Relaxed surfaces of ScSb (Fm-3m)

Miller indices refer to the conventional cell with roughly a = 5.9 Å. A slab's termination, or an adsorbate's site, needn't be the most stable one. Unless it was free, the lattice is the bulk crystal's, which may come from another functional.

A (100) slab (3 Sb and 3 Sc atoms), relaxed in r2SCAN:
6
Lattice="4.1595 0 0 0 4.1595 0 0 0 20.7824" pbc="T T F"
Sb 0 0 7.352
Sc 2.08 2.08 7.561
Sc 0 0 10.391
Sb 2.08 2.08 10.391
Sc 2.08 2.08 13.222
Sb 0 0 13.43

A (100) slab with O added as an adsorbate (1 O, 12 Sb and 12 Sc atoms), relaxed in r2SCAN with the first 16 atoms held:
25
Lattice="8.319 0 0 0 8.319 0 0 0 20.7824" pbc="T T F"
Sb 0 0 6.102
Sb 4.16 0 6.102
Sb 0 4.16 6.102
Sb 4.16 4.16 6.102
Sc 2.08 2.08 6.311
Sc 6.239 2.08 6.311
Sc 2.08 6.239 6.311
Sc 6.239 6.239 6.311
Sc 0 0 9.141
Sc 4.16 0 9.141
Sb 2.08 2.08 9.141
Sb 6.239 2.08 9.141
Sc 0 4.16 9.141
Sc 4.16 4.16 9.141
Sb 2.08 6.239 9.141
Sb 6.239 6.239 9.141
Sc 1.795 1.999 12.025
Sc 6.524 1.999 12.025
Sc 2.399 6.237 11.959
Sc 5.92 6.237 11.959
Sb 0 7.887 12.079
Sb 4.16 0.142 12.241
Sb 4.16 3.943 12.192
Sb 0 4.705 12.247
O 0 2.526 12.7

A (100) slab with O added as an adsorbate (1 O, 12 Sb and 12 Sc atoms), relaxed in r2SCAN with the first 16 atoms held:
25
Lattice="8.319 0 0 0 8.319 0 0 0 20.7824" pbc="T T F"
Sb 0 0 6.102
Sb 4.16 0 6.102
Sb 0 4.16 6.102
Sb 4.16 4.16 6.102
Sc 2.08 2.08 6.311
Sc 6.239 2.08 6.311
Sc 2.08 6.239 6.311
Sc 6.239 6.239 6.311
Sc 0 0 9.141
Sc 4.16 0 9.141
Sb 2.08 2.08 9.141
Sb 6.239 2.08 9.141
Sc 0 4.16 9.141
Sc 4.16 4.16 9.141
Sb 2.08 6.239 9.141
Sb 6.239 6.239 9.141
Sc 1.821 2.08 12.022
Sc 6.498 2.08 12.022
Sc 2.424 6.239 11.96
Sc 5.895 6.239 11.96
Sb 4.16 0.182 12.217
Sb 4.16 3.978 12.217
Sb 0 4.724 12.159
Sb 0 7.754 12.159
O 0 2.08 12.696

A (100) slab (12 Sb and 12 Sc atoms), relaxed in r2SCAN with the first 16 atoms held:
24
Lattice="8.319 0 0 0 8.319 0 0 0 20.7824" pbc="T T F"
Sb 0 0 6.102
Sb 4.16 0 6.102
Sb 0 4.16 6.102
Sb 4.16 4.16 6.102
Sc 2.08 2.08 6.311
Sc 6.239 2.08 6.311
Sc 2.08 6.239 6.311
Sc 6.239 6.239 6.311
Sc 0 0 9.141
Sc 4.16 0 9.141
Sb 2.08 2.08 9.141
Sb 6.239 2.08 9.141
Sc 0 4.16 9.141
Sc 4.16 4.16 9.141
Sb 2.08 6.239 9.141
Sb 6.239 6.239 9.141
Sc 2.08 2.08 11.973
Sc 6.239 2.08 11.973
Sc 2.079 6.239 11.973
Sc 6.24 6.239 11.973
Sb 0 0.001 12.18
Sb 4.16 0 12.183
Sb 0 4.159 12.183
Sb 4.16 4.16 12.18
